Relaxed structures from a DFT study of an O vacancy holding one H in amorphous In-Al-Zn oxide (In:Al:Zn = 3:1:2)

They can include metastable forms and reference structures, such as a clean host or a free molecule. Learned potentials proposed many of the starting structures, and made any amorphous part.

A periodic cell (Al11HIn33O87Zn22, charge +1), relaxed in r2SCAN:
154
Lattice="12.4823 0 0 0 12.4823 0 0 0 12.4823" pbc="T T T"
O 4.781 4.555 0.063
O 1.341 9.263 0.075
O 0.08 3.128 0.2
O 2.13 5.477 0.162
Al 7.165 8.723 0.241
In 4.125 9.839 0.348
O 10.993 11.591 0.441
In 12.438 5.162 0.547
O 6.766 7.038 0.516
In 0.686 11.17 0.506
Zn 6.253 3.423 0.594
O 2.945 2.451 0.748
In 8.644 6.085 0.726
Zn 9.344 3.237 0.906
O 6.177 10.024 0.89
Al 1.206 2.026 1
Zn 10.344 9.817 1.039
O 3.247 11.608 1.022
O 8.695 8.75 1.111
O 10.44 4.864 1.242
In 2.094 7.572 1.167
Al 9.786 0.246 1.313
In 4.395 0.932 1.343
O 0.006 7.129 1.282
O 7.898 0.693 1.368
In 3.35 4.463 1.564
Zn 7.235 11.27 1.954
O 5.696 2.556 2.244
O 9.214 11.255 2.303
O 10.735 1.325 2.366
O 3.273 9.105 2.362
O 3.058 6.319 2.617
O 1.069 1.733 2.699
O 0.338 4.655 2.665
O 0.704 11.137 2.667
O 8.67 3.493 2.801
O 8.882 6.698 2.752
Al 8.981 8.469 2.849
O 10.761 8.763 2.887
In 11.108 3.413 3.044
In 11.322 6.619 2.958
In 2.77 11.01 3.115
In 7.566 1.759 3.155
H 6.306 11.989 3.215
O 3.727 0.486 3.251
O 3.204 3.713 3.606
In 12.168 0.457 3.692
Zn 3.874 7.859 3.694
Zn 12.15 9.793 3.829
Zn 5.157 3.535 3.884
O 8.132 9.411 4.032
Zn 2.466 1.825 4.078
In 1.776 5.309 4.109
In 8.302 5.139 4.204
O 10.524 5.113 4.252
O 6.027 5.116 4.47
O 0.227 6.887 4.523
In 9.092 11.274 4.457
O 8.695 0.815 4.625
O 11.194 11.31 4.668
O 6.253 2.078 4.835
O 11.47 2.301 4.765
In 5.006 0.285 4.873
O 5.278 8.199 5.047
O 3.473 10.965 5.132
O 2.821 7.016 5.236
O 1.036 9.556 5.23
O 1.153 0.635 5.297
Zn 7.276 8.343 5.383
O 8.268 6.713 5.577
Al 1.264 7.857 5.591
Zn 9.785 2.001 5.721
O 3.671 1.655 5.752
O 8.492 3.697 5.848
Zn 11.641 5.358 5.789
O 0.898 4.429 5.854
In 4.943 6.25 5.874
Zn 1.673 11.329 6.1
O 5.949 11.532 6.139
In 0.42 2.407 6.31
Al 7.133 2.664 6.263
In 4.769 9.827 6.436
Zn 11.227 10.704 6.562
O 9.199 11.122 6.612
Zn 3.977 3.227 6.735
O 10.805 8.847 6.853
O 3.611 5.053 7.123
O 7.048 9.308 7.103
O 0.741 7.244 7.163
O 5.895 3.262 7.335
O 7.918 1.466 7.352
O 10.99 1.966 7.374
In 8.432 5.722 7.357
O 10.742 5.91 7.431
Zn 3.268 0.804 7.532
Zn 9.022 9.247 7.515
In 7.461 11.88 7.457
Zn 1.733 5.575 7.566
O 6.179 6.177 7.574
O 0.177 11.478 7.582
O 2.092 2.386 7.729
Al 11.55 7.532 7.663
O 2.975 11.431 8.037
O 4.471 8.65 8.099
Zn 11.825 0.493 8.45
O 5.077 0.948 8.456
O 8.498 7.501 8.597
O 0.518 4.456 8.664
In 6.441 8.022 8.688
In 9.361 2.307 8.806
O 8.396 4.243 8.758
Al 6.112 2.328 8.861
Zn 1.336 10.568 8.92
In 4.773 5.313 8.955
Al 1.345 3.015 9.181
O 6.644 11.271 9.29
O 11.345 7.542 9.418
O 9.302 10.14 9.427
In 11.309 5.331 9.555
O 2.865 6.161 9.638
O 1.583 8.816 9.585
In 4.534 11.755 9.604
O 0.419 1.648 9.744
O 10.415 0.623 9.83
O 5.179 3.501 9.835
O 7.523 1.947 9.929
In 3.533 8.235 10.001
O 5.408 6.926 10.175
O 10.462 3.562 10.299
Al 7.815 10.552 10.342
In 9.459 8.081 10.371
O 2.279 3.636 10.518
O 3.338 0.684 10.643
Zn 8.551 4.523 10.623
O 0.296 11.217 10.581
Zn 1.531 0.273 10.679
O 4.269 10.1 10.764
In 10.611 11.224 10.799
Al 1.947 5.337 10.872
O 0.272 6.001 11.026
In 0.182 8.318 11.015
O 7.464 8.945 10.981
In 3.956 2.605 11.239
In 11.471 1.956 11.312
O 9.452 6.197 11.251
O 10.825 9.172 11.635
O 8.445 11.582 11.585
In 7.669 1.016 11.737
Zn 5.189 6.431 12.087
O 5.621 1.559 12.207
O 3.744 7.812 12.261
O 9.718 1.6 12.427
O 7.886 4.152 12.418
O 0.755 0.682 12.459

A periodic cell (Al11HIn33O87Zn22, charge +1), relaxed in HSE06:
154
Lattice="12.4823 0 0 0 12.4823 0 0 0 12.4823" pbc="T T T"
O 0.793 0.647 0.015
O 4.777 4.583 0.088
O 1.273 9.257 0.088
O 0.1 3.11 0.187
O 2.12 5.477 0.156
Al 7.184 8.716 0.238
In 4.17 9.842 0.35
O 10.973 11.595 0.423
O 6.774 7.041 0.51
In 0.628 11.153 0.506
Zn 6.242 3.443 0.59
In 12.448 5.143 0.558
O 2.958 2.45 0.75
In 8.644 6.083 0.728
Zn 9.329 3.238 0.927
O 6.203 10.008 0.893
Al 1.219 2.014 1.006
Zn 10.318 9.822 1.021
O 8.707 8.729 1.112
O 3.373 11.612 1.054
O 10.451 4.856 1.245
In 2.087 7.587 1.16
Al 9.786 0.258 1.312
O 0.022 7.094 1.308
O 7.91 0.704 1.362
In 4.425 0.957 1.363
In 3.331 4.473 1.552
Zn 7.245 11.272 1.947
O 5.722 2.549 2.248
O 9.221 11.257 2.292
O 10.753 1.324 2.36
O 3.264 9.107 2.357
O 3.028 6.319 2.604
O 1.077 1.729 2.702
O 0.341 4.624 2.667
O 0.735 11.141 2.657
O 8.674 3.473 2.822
O 8.88 6.683 2.751
Al 8.997 8.451 2.844
O 10.771 8.745 2.882
In 11.323 6.607 2.956
In 11.113 3.406 3.053
In 2.804 11.023 3.091
In 7.568 1.74 3.164
H 6.32 12.013 3.214
O 3.747 0.499 3.268
O 3.211 3.727 3.587
In 12.182 0.458 3.687
Zn 3.849 7.848 3.69
Zn 12.166 9.796 3.813
Zn 5.167 3.527 3.874
O 8.153 9.397 4.022
Zn 2.476 1.83 4.075
In 1.767 5.3 4.096
In 8.311 5.116 4.213
O 10.527 5.107 4.239
In 9.107 11.262 4.44
O 6.026 5.103 4.483
O 0.217 6.864 4.524
O 8.698 0.79 4.612
O 11.201 11.309 4.649
O 6.257 2.06 4.845
O 11.47 2.287 4.761
In 4.991 0.294 4.902
O 5.264 8.168 5.045
O 3.478 10.946 5.119
O 2.804 6.989 5.231
O 1.027 9.534 5.235
O 1.154 0.638 5.293
Zn 7.276 8.316 5.351
O 8.253 6.676 5.586
Al 1.252 7.838 5.587
Zn 9.783 1.988 5.717
O 3.668 1.663 5.775
O 8.497 3.671 5.838
O 0.891 4.411 5.842
Zn 11.638 5.367 5.782
In 4.947 6.227 5.876
Zn 1.674 11.319 6.094
O 5.928 11.541 6.16
In 0.412 2.393 6.304
Al 7.147 2.642 6.268
In 4.792 9.81 6.408
Zn 11.223 10.691 6.549
O 9.184 11.106 6.589
Zn 4.011 3.223 6.763
O 10.797 8.838 6.864
O 3.621 5.049 7.136
O 7.039 9.279 7.068
O 0.73 7.232 7.157
O 7.953 1.445 7.341
O 5.923 3.246 7.346
O 11.001 1.973 7.379
In 8.423 5.733 7.376
O 10.742 5.905 7.435
In 7.466 11.878 7.441
Zn 1.721 5.546 7.514
Zn 9.012 9.249 7.514
Zn 3.251 0.821 7.563
O 6.154 6.176 7.586
O 0.155 11.483 7.576
O 2.054 2.385 7.734
Al 11.544 7.524 7.663
O 4.473 8.7 8.104
O 2.946 11.456 8.059
Zn 11.831 0.505 8.468
O 5.067 0.965 8.482
O 8.475 7.509 8.604
O 0.54 4.479 8.691
In 6.422 8.025 8.662
In 9.359 2.318 8.797
O 8.413 4.253 8.755
Al 6.104 2.34 8.882
Zn 1.31 10.577 8.922
In 4.75 5.337 8.98
Al 1.341 3.023 9.192
O 6.639 11.26 9.26
O 11.334 7.529 9.418
O 9.296 10.151 9.419
In 11.326 5.336 9.548
O 1.575 8.829 9.606
In 4.524 11.751 9.592
O 2.877 6.184 9.673
O 10.41 0.647 9.837
O 0.413 1.669 9.773
O 5.162 3.519 9.836
O 7.525 1.963 9.928
In 3.527 8.259 10.001
O 5.4 6.959 10.169
O 10.468 3.583 10.285
Al 7.807 10.558 10.326
In 9.449 8.088 10.366
O 2.293 3.642 10.515
O 3.338 0.686 10.632
Zn 8.569 4.539 10.627
O 0.27 11.244 10.571
Zn 1.524 0.291 10.705
O 4.266 10.113 10.769
In 10.594 11.238 10.784
Al 1.936 5.34 10.868
O 0.26 6.005 11.039
In 0.166 8.314 11.005
O 7.482 8.96 10.988
In 3.952 2.59 11.232
In 11.453 1.986 11.307
O 9.43 6.223 11.265
O 10.817 9.184 11.608
O 8.43 11.606 11.553
In 7.674 1.032 11.735
Zn 5.18 6.458 12.089
O 5.63 1.585 12.209
O 3.729 7.842 12.266
O 9.721 1.613 12.427
O 7.892 4.16 12.427

A periodic cell (Al11In33O88Zn22), relaxed in r2SCAN:
154
Lattice="12.4823 0 0 0 12.4823 0 0 0 12.4823" pbc="T T T"
O 0.784 0.671 0.018
O 4.775 4.55 0.036
O 1.354 9.253 0.075
O 0.112 3.128 0.203
O 2.149 5.457 0.184
Al 7.171 8.683 0.225
In 4.114 9.828 0.338
O 10.986 11.59 0.437
In 12.44 5.166 0.505
O 6.788 6.994 0.501
In 0.679 11.153 0.5
Zn 6.274 3.456 0.628
In 8.652 6.008 0.739
O 2.96 2.416 0.808
O 6.168 9.972 0.855
Al 1.232 2.027 1.022
Zn 9.314 3.167 1.048
Zn 10.335 9.82 1.031
O 3.265 11.585 1.029
O 8.691 8.753 1.102
O 12.468 7.141 1.219
In 2.103 7.537 1.162
Al 9.792 0.265 1.31
O 7.976 0.755 1.314
O 10.473 4.79 1.28
In 4.532 0.849 1.516
In 3.397 4.41 1.599
Zn 7.239 11.291 1.817
O 5.527 2.715 2.242
O 9.191 11.267 2.291
O 10.722 1.331 2.385
O 3.233 9.081 2.361
O 0.425 4.775 2.63
O 3.114 6.308 2.612
O 0.886 1.935 2.737
O 8.353 3.516 2.735
O 8.926 6.687 2.735
O 0.657 11.159 2.665
Al 8.99 8.462 2.832
In 11.32 6.582 2.92
O 10.769 8.754 2.857
O 6.015 12.386 2.91
In 11.411 3.341 2.997
In 7.385 1.679 3.135
In 2.731 10.994 3.102
O 3.418 0.524 3.275
In 12.137 0.434 3.723
O 3.163 3.737 3.681
Zn 3.899 7.854 3.675
Zn 12.111 9.79 3.83
Zn 5.135 3.596 3.945
O 8.143 9.389 4.026
Zn 2.37 1.899 4.129
In 1.808 5.358 4.13
O 10.555 5.002 4.171
In 8.313 5.086 4.169
In 9.031 11.289 4.448
O 6.009 5.17 4.509
O 0.184 6.899 4.528
O 8.641 0.828 4.598
O 11.141 11.297 4.671
In 4.933 0.269 4.764
O 11.453 2.289 4.793
O 6.184 2.125 4.87
O 5.284 8.191 5.026
O 3.452 10.925 5.122
O 2.797 7.047 5.234
O 0.996 9.569 5.228
O 1.109 0.638 5.316
Zn 7.292 8.288 5.356
O 8.321 6.678 5.539
Al 1.231 7.874 5.589
Zn 9.742 2.019 5.676
Zn 11.603 5.347 5.738
O 3.651 1.637 5.767
O 0.876 4.431 5.838
O 8.478 3.713 5.868
In 4.917 6.274 5.901
Zn 1.676 11.33 6.105
O 5.939 11.541 6.059
Al 7.106 2.682 6.263
In 0.391 2.416 6.352
In 4.797 9.824 6.408
Zn 11.188 10.719 6.568
O 9.15 11.129 6.613
Zn 3.978 3.219 6.715
O 10.787 8.854 6.864
O 3.602 5.046 7.123
O 7.028 9.264 7.061
O 0.735 7.25 7.165
O 7.923 1.483 7.326
In 8.429 5.707 7.336
O 10.974 1.955 7.376
O 5.887 3.276 7.369
O 10.751 5.902 7.403
In 7.396 11.927 7.422
Zn 3.286 0.789 7.524
Zn 1.715 5.557 7.536
Zn 8.994 9.266 7.511
O 6.185 6.161 7.576
O 0.157 11.466 7.589
O 2.095 2.368 7.735
Al 11.538 7.53 7.652
O 2.958 11.421 8.033
O 4.465 8.627 8.067
O 5.129 0.892 8.415
Zn 11.825 0.491 8.458
O 0.537 4.416 8.641
O 8.501 7.492 8.586
In 6.439 8.01 8.676
In 9.358 2.306 8.789
O 8.418 4.253 8.765
Al 6.092 2.308 8.87
Zn 1.324 10.563 8.93
In 4.788 5.272 8.961
Al 1.381 2.995 9.199
O 6.631 11.201 9.241
O 11.347 7.516 9.412
O 9.31 10.124 9.423
In 11.344 5.317 9.518
O 2.888 6.138 9.646
O 1.574 8.806 9.592
In 4.531 11.732 9.59
O 10.414 0.625 9.827
O 0.429 1.641 9.758
O 5.143 3.45 9.85
O 7.523 1.926 9.9
In 3.532 8.215 9.98
O 5.417 6.91 10.164
O 10.492 3.567 10.271
Al 7.812 10.538 10.319
In 9.463 8.064 10.368
O 2.299 3.613 10.544
O 3.341 0.699 10.574
Zn 8.605 4.514 10.63
O 0.298 11.226 10.595
Zn 1.544 0.272 10.707
O 4.255 10.081 10.745
In 10.601 11.229 10.797
Al 1.994 5.316 10.896
O 0.31 5.981 10.999
In 0.183 8.293 11.031
O 7.474 8.927 10.967
In 11.486 1.978 11.31
In 3.972 2.567 11.328
O 9.484 6.194 11.282
O 8.424 11.593 11.55
O 10.83 9.172 11.623
In 7.689 1.055 11.732
Zn 5.187 6.417 12.079
O 3.746 7.799 12.247
O 5.643 1.544 12.264
O 9.771 1.623 12.417
O 7.922 4.101 12.397

A periodic cell (Al11In33O88Zn22), relaxed in HSE06:
154
Lattice="12.4823 0 0 0 12.4823 0 0 0 12.4823" pbc="T T T"
O 0.824 0.634 0.063
O 4.77 4.578 0.065
O 1.284 9.248 0.082
O 0.127 3.111 0.191
O 2.136 5.466 0.169
Al 7.189 8.681 0.223
In 4.16 9.833 0.336
O 10.963 11.592 0.421
In 12.45 5.15 0.513
O 6.792 7.002 0.497
In 0.617 11.134 0.497
Zn 6.259 3.47 0.621
In 8.652 6.018 0.739
O 2.969 2.428 0.806
O 6.194 9.963 0.86
Al 1.245 2.017 1.026
Zn 10.311 9.821 1.015
Zn 9.302 3.179 1.059
O 8.701 8.733 1.107
O 3.384 11.587 1.055
O 0 7.107 1.249
In 2.093 7.558 1.154
Al 9.788 0.274 1.31
O 7.979 0.76 1.311
O 10.484 4.789 1.276
In 4.57 0.86 1.528
In 3.364 4.429 1.58
Zn 7.241 11.292 1.83
O 5.572 2.688 2.247
O 9.195 11.268 2.284
O 10.738 1.325 2.381
O 3.222 9.085 2.355
O 0.429 4.739 2.63
O 3.077 6.314 2.597
O 0.895 1.926 2.737
O 8.932 6.672 2.735
O 0.684 11.158 2.655
O 8.373 3.495 2.766
Al 9.008 8.445 2.831
In 11.319 6.564 2.917
O 10.779 8.739 2.853
O 6.036 12.386 2.936
In 11.416 3.328 3.006
In 7.4 1.665 3.148
In 2.763 11.009 3.073
O 3.449 0.529 3.28
In 12.155 0.428 3.713
O 3.175 3.751 3.654
Zn 3.869 7.848 3.673
Zn 12.13 9.787 3.816
Zn 5.151 3.585 3.921
O 8.163 9.376 4.019
Zn 2.389 1.902 4.115
In 1.8 5.345 4.117
O 10.561 4.991 4.162
In 8.326 5.063 4.181
In 9.057 11.274 4.432
O 6.004 5.157 4.517
O 0.176 6.874 4.527
O 8.647 0.8 4.595
O 11.155 11.293 4.655
In 4.937 0.274 4.776
O 11.456 2.269 4.788
O 6.192 2.113 4.882
O 5.264 8.166 5.03
O 3.454 10.905 5.101
O 2.78 7.016 5.231
O 0.987 9.543 5.238
O 1.115 0.636 5.305
Zn 7.284 8.269 5.329
O 8.298 6.645 5.547
Al 1.219 7.851 5.585
Zn 9.744 2.005 5.673
Zn 11.605 5.346 5.734
O 3.656 1.644 5.777
O 0.873 4.407 5.824
O 8.485 3.688 5.866
In 4.92 6.25 5.899
Zn 1.678 11.318 6.093
O 5.894 11.559 6.11
In 0.388 2.394 6.34
Al 7.121 2.658 6.272
In 4.801 9.813 6.387
Zn 11.192 10.701 6.556
O 9.141 11.111 6.589
Zn 4.025 3.212 6.731
O 10.781 8.842 6.87
O 7.021 9.244 7.034
O 3.613 5.036 7.135
O 0.724 7.233 7.159
O 7.949 1.458 7.324
O 10.986 1.966 7.383
O 5.916 3.262 7.382
In 8.417 5.715 7.351
O 10.749 5.895 7.404
In 7.408 11.914 7.407
Zn 3.277 0.804 7.539
Zn 1.708 5.528 7.489
Zn 8.987 9.263 7.507
O 6.159 6.16 7.586
Al 11.531 7.519 7.649
O 0.137 11.476 7.585
O 2.05 2.354 7.738
O 2.936 11.443 8.048
O 4.465 8.671 8.073
Zn 11.829 0.506 8.478
O 5.106 0.924 8.458
O 8.477 7.498 8.59
In 6.42 8.012 8.649
O 0.558 4.44 8.666
In 9.354 2.317 8.78
O 8.434 4.264 8.763
Al 6.086 2.325 8.897
Zn 1.302 10.578 8.931
In 4.764 5.298 8.985
Al 1.374 3 9.206
O 6.629 11.208 9.222
O 11.334 7.505 9.408
O 9.303 10.136 9.415
In 11.357 5.321 9.507
O 1.568 8.823 9.607
In 4.52 11.738 9.582
O 2.895 6.164 9.674
O 10.407 0.649 9.834
O 0.42 1.662 9.791
O 7.528 1.954 9.909
O 5.136 3.479 9.86
In 3.526 8.242 9.98
O 5.407 6.944 10.158
O 10.493 3.59 10.26
Al 7.805 10.547 10.306
In 9.451 8.072 10.359
O 2.312 3.623 10.534
O 3.339 0.697 10.585
Zn 8.612 4.531 10.636
O 0.271 11.253 10.587
Zn 1.535 0.294 10.738
O 4.254 10.097 10.747
In 10.583 11.244 10.782
Al 1.977 5.322 10.884
O 0.293 5.986 11.008
In 0.167 8.294 11.012
O 7.491 8.944 10.975
In 11.461 2.011 11.305
In 3.967 2.558 11.322
O 9.454 6.222 11.291
O 8.414 11.614 11.522
O 10.822 9.183 11.595
In 7.692 1.065 11.73
Zn 5.179 6.444 12.082
O 5.651 1.565 12.259
O 3.731 7.831 12.252
O 9.77 1.635 12.422
O 7.923 4.119 12.412

A periodic cell (Al11HIn33O87Zn22, net moment 1 μB), relaxed in r2SCAN:
154
Lattice="12.4823 0 0 0 12.4823 0 0 0 12.4823" pbc="T T T"
O 1.299 9.169 0.081
O 2.047 5.393 0.222
O 0.106 3.08 0.254
In 3.961 9.737 0.256
Al 7.103 8.526 0.369
Zn 6.198 3.489 0.549
In 12.317 5.123 0.498
In 0.706 11.1 0.537
O 10.904 11.414 0.571
O 2.966 2.33 0.706
O 6.746 6.848 0.692
Zn 9.412 2.941 0.8
O 5.954 9.722 0.932
Al 1.247 1.968 0.985
Zn 10.485 9.527 1.005
O 3.121 11.537 0.968
In 8.489 5.679 1.055
O 12.321 7.114 1.211
In 2.025 7.467 1.177
O 10.414 4.497 1.327
O 8.547 9.041 1.261
Al 9.781 0.273 1.383
In 4.496 0.852 1.359
O 8.144 1.413 1.376
Zn 7.249 11.161 1.388
In 3.374 4.333 1.524
H 6.016 12.292 1.893
O 5.437 2.829 2.2
O 10.76 1.36 2.396
O 3.165 9.033 2.378
O 8.84 11.625 2.445
O 7.943 4.164 2.631
O 0.41 4.827 2.635
O 3.127 6.25 2.553
O 0.978 1.861 2.704
O 0.683 11.178 2.7
O 9.001 6.852 2.803
Al 8.939 8.632 2.938
O 10.737 8.885 2.912
In 11.444 3.377 2.972
In 11.272 6.656 2.994
In 7.415 2.174 3.097
In 2.766 11.011 3.095
O 3.668 0.552 3.237
O 3.142 3.741 3.612
Zn 3.971 7.709 3.58
In 12.189 0.448 3.739
Zn 5.112 3.85 3.905
Zn 12.093 9.901 3.902
Zn 2.453 1.892 4.038
In 1.833 5.377 4.115
O 8.022 9.525 4.142
O 10.524 5.009 4.181
In 8.171 5.322 4.316
In 5.67 10.113 4.251
O 0.204 6.972 4.523
O 11 11.415 4.633
In 8.822 11.677 4.577
O 6.111 2.206 4.741
O 5.876 5.332 4.743
O 8.554 1.386 4.779
O 11.61 2.337 4.774
O 5.497 8.124 4.793
In 4.873 0.434 4.98
O 3.712 11.026 5.006
O 2.823 7.091 5.19
O 1.05 9.637 5.236
O 1.21 0.588 5.289
O 6.574 11.738 5.367
Al 1.275 7.925 5.596
Zn 7.431 8.376 5.637
Zn 9.957 2.42 5.723
Zn 11.645 5.378 5.707
O 8.476 6.826 5.671
O 3.59 1.795 5.806
O 0.924 4.476 5.828
O 8.502 3.814 5.93
Al 7.316 2.46 6.085
In 4.804 6.63 6.198
Zn 1.798 11.295 6.175
In 0.543 2.427 6.321
Zn 11.112 10.795 6.523
Zn 4.267 3.375 6.592
O 9.146 11.254 6.669
O 10.817 8.943 7.04
O 6.083 3.164 7.187
O 3.632 5.066 7.176
O 0.762 7.272 7.164
O 7.131 9.426 7.249
O 10.795 5.94 7.34
O 11.029 2.061 7.401
In 8.451 5.704 7.398
In 7.227 11.717 7.438
O 7.809 1.373 7.468
Zn 3.251 0.871 7.591
Zn 1.735 5.544 7.561
O 0.108 11.443 7.568
O 6.328 6.055 7.651
Al 11.565 7.539 7.702
O 2.058 2.353 7.773
Zn 9.077 9.359 7.764
O 4.435 8.034 7.94
O 2.799 11.484 8.02
O 5.234 0.64 8.11
Zn 11.823 0.487 8.388
Al 6.23 2.108 8.614
O 0.513 4.379 8.613
O 8.494 7.521 8.694
In 6.411 7.975 8.698
O 8.934 4.366 8.848
In 9.394 2.217 8.853
Zn 1.221 10.492 8.9
In 4.831 5.211 9.002
Al 1.324 2.961 9.21
In 11.25 5.17 9.396
O 6.58 11.169 9.386
O 5.068 3.215 9.533
O 11.263 7.398 9.457
In 4.471 11.587 9.45
O 1.514 8.737 9.558
O 0.453 1.542 9.74
O 2.866 6.013 9.694
O 9.217 10.199 9.694
O 10.433 0.506 9.772
O 7.537 1.985 9.9
In 3.483 8.065 9.859
O 5.478 6.8 10.232
O 3.394 0.633 10.439
O 10.583 3.466 10.46
In 9.389 7.949 10.527
O 2.223 3.531 10.582
O 4.156 9.947 10.632
Al 7.682 10.514 10.562
O 0.328 11.158 10.65
Zn 1.6 0.189 10.675
Zn 8.73 4.542 10.729
Al 1.933 5.235 10.937
In 10.686 11.181 10.86
O 0.24 5.88 10.991
In 0.169 8.148 11.01
O 7.443 8.853 11.135
In 3.988 2.541 11.168
In 11.59 1.846 11.325
O 9.361 6.184 11.621
O 10.848 9.071 11.631
In 7.636 1.157 11.754
O 7.913 11.582 11.941
Zn 5.154 6.416 12.117
O 5.61 1.61 12.188
O 3.642 7.704 12.213
O 9.862 1.271 12.282
O 7.914 3.869 12.316
O 4.689 4.508 12.357
O 0.753 0.617 12.46

A periodic cell (Al11HIn33O87Zn22, net moment 1 μB), relaxed in HSE06:
154
Lattice="12.4823 0 0 0 12.4823 0 0 0 12.4823" pbc="T T T"
O 1.225 9.163 0.088
O 0.126 3.082 0.231
O 2.038 5.418 0.197
In 4 9.753 0.25
Al 7.117 8.527 0.363
In 12.331 5.118 0.51
In 0.687 11.099 0.529
O 10.898 11.418 0.543
Zn 6.19 3.494 0.566
O 2.97 2.341 0.709
O 6.755 6.853 0.686
Zn 9.395 2.947 0.829
O 5.972 9.72 0.924
Al 1.251 1.967 0.983
Zn 10.472 9.531 0.982
O 3.158 11.536 0.959
In 8.491 5.683 1.058
In 2.017 7.497 1.166
O 10.427 4.497 1.331
O 12.334 7.082 1.25
O 8.557 9.028 1.258
Al 9.784 0.282 1.377
In 4.515 0.868 1.36
O 8.145 1.401 1.384
Zn 7.259 11.164 1.376
In 3.314 4.361 1.507
H 6.005 12.287 1.911
O 5.491 2.774 2.218
O 10.768 1.367 2.388
O 3.159 9.051 2.371
O 8.856 11.621 2.434
O 3.084 6.268 2.543
O 7.959 4.148 2.647
O 0.442 4.774 2.626
O 0.983 1.847 2.695
O 0.697 11.187 2.684
O 9.004 6.845 2.805
Al 8.951 8.625 2.931
O 10.745 8.878 2.896
In 11.445 3.381 2.978
In 11.264 6.66 2.997
In 7.434 2.155 3.115
In 2.777 11.031 3.06
O 3.682 0.558 3.23
O 3.154 3.758 3.579
Zn 3.937 7.718 3.582
In 12.194 0.452 3.728
Zn 5.131 3.842 3.865
Zn 12.102 9.909 3.882
Zn 2.464 1.902 4.017
In 1.825 5.371 4.106
O 8.053 9.516 4.143
O 10.538 5.014 4.169
In 8.185 5.293 4.327
In 5.616 10.114 4.325
O 0.198 6.949 4.52
O 11.015 11.418 4.622
In 8.839 11.64 4.559
O 8.555 1.33 4.766
O 6.126 2.193 4.759
O 11.601 2.332 4.766
O 5.863 5.308 4.761
O 5.477 8.116 4.804
In 4.865 0.449 4.974
O 3.678 11.046 4.988
O 2.807 7.073 5.193
O 1.031 9.618 5.243
O 1.207 0.602 5.274
O 6.528 11.728 5.408
Al 1.259 7.91 5.592
Zn 7.442 8.359 5.611
Zn 9.949 2.361 5.724
Zn 11.649 5.382 5.706
O 8.454 6.783 5.684
O 3.6 1.812 5.812
O 0.925 4.455 5.817
O 8.509 3.778 5.912
Al 7.319 2.442 6.102
In 4.802 6.616 6.197
Zn 1.793 11.296 6.166
In 0.531 2.412 6.305
Zn 11.119 10.777 6.516
Zn 4.324 3.389 6.577
O 9.143 11.237 6.644
O 10.81 8.928 7.044
O 6.113 3.159 7.213
O 3.643 5.06 7.186
O 0.746 7.258 7.156
O 7.142 9.4 7.237
O 10.793 5.923 7.348
O 11.033 2.054 7.403
In 8.434 5.692 7.416
In 7.251 11.708 7.434
O 7.827 1.353 7.473
Zn 1.733 5.527 7.526
Zn 3.257 0.894 7.602
O 0.1 11.451 7.567
O 6.316 6.048 7.658
Al 11.553 7.524 7.698
O 2.004 2.327 7.773
Zn 9.075 9.348 7.774
O 4.435 8.02 7.941
O 2.807 11.498 8.023
O 5.219 0.676 8.16
Zn 11.835 0.497 8.411
Al 6.231 2.122 8.647
O 0.538 4.406 8.645
O 8.482 7.51 8.709
In 6.406 7.966 8.676
O 8.912 4.352 8.848
In 9.395 2.218 8.853
Zn 1.228 10.505 8.898
In 4.815 5.236 9.016
Al 1.321 2.966 9.214
In 11.263 5.174 9.395
O 6.575 11.155 9.358
O 11.254 7.386 9.452
In 4.47 11.606 9.457
O 5.091 3.255 9.564
O 1.517 8.746 9.564
O 2.878 6.036 9.716
O 9.216 10.222 9.688
O 10.435 0.519 9.785
O 0.445 1.565 9.77
O 7.55 1.979 9.909
In 3.484 8.084 9.855
O 5.473 6.824 10.23
O 10.586 3.48 10.438
O 3.397 0.645 10.452
In 9.38 7.941 10.53
Al 7.679 10.523 10.549
O 2.245 3.544 10.567
O 4.153 9.965 10.627
O 0.325 11.176 10.639
Zn 1.598 0.218 10.697
Zn 8.735 4.542 10.738
In 10.693 11.183 10.841
Al 1.914 5.244 10.917
O 0.226 5.894 11.001
In 0.16 8.152 10.985
O 7.465 8.867 11.138
In 3.992 2.547 11.169
In 11.575 1.868 11.332
O 9.342 6.191 11.628
O 10.842 9.069 11.603
In 7.635 1.167 11.765
O 7.884 11.599 11.922
Zn 5.145 6.435 12.12
O 5.612 1.625 12.186
O 3.635 7.741 12.221
O 9.86 1.293 12.287
O 7.914 3.88 12.335
O 4.686 4.528 12.41
O 0.754 0.609 12.477
